Relaxed structures from a DFT study of gaseous SnCl2(NH2); name: amidodichlorotin

They can include metastable forms and fragments. An ion may have rearranged or come apart. Learned potentials proposed many of the starting structures.

The neutral form of SnCl2(NH2) (2 Cl, 2 H, 1 N and 1 Sn atoms, doublet), relaxed in ωB97X-D3(BJ):
6
pbc="F F F"
Sn 0.404 -0.278 -0.871
Cl 1.645 -2.039 0.018
Cl 1.799 1.579 -1.046
N -0.893 0.215 0.603
H -1.523 -0.531 0.875
H -1.433 1.054 0.421

The cation of SnCl2(NH2) (2 Cl, 2 H, 1 N and 1 Sn atoms, charge +1, singlet), relaxed in ωB97X-D3(BJ):
6
pbc="F F F"
Sn 0.731 -0.01 -0.218
Cl 2.015 -1.761 0.252
Cl 1.592 1.721 -1.311
N -1.101 0.013 0.325
H -1.525 -0.755 0.826
H -1.712 0.792 0.127

The anion of SnCl2(NH2) (2 Cl, 2 H, 1 N and 1 Sn atoms, charge -1, singlet), relaxed in ωB97X-D3(BJ):
6
pbc="F F F"
Sn 1.114 0.17 0.676
Cl 1.18 -2.144 -0.244
Cl 1.308 1.47 -1.461
N -0.976 0.184 0.683
H -1.311 -0.65 0.21
H -1.315 0.97 0.136
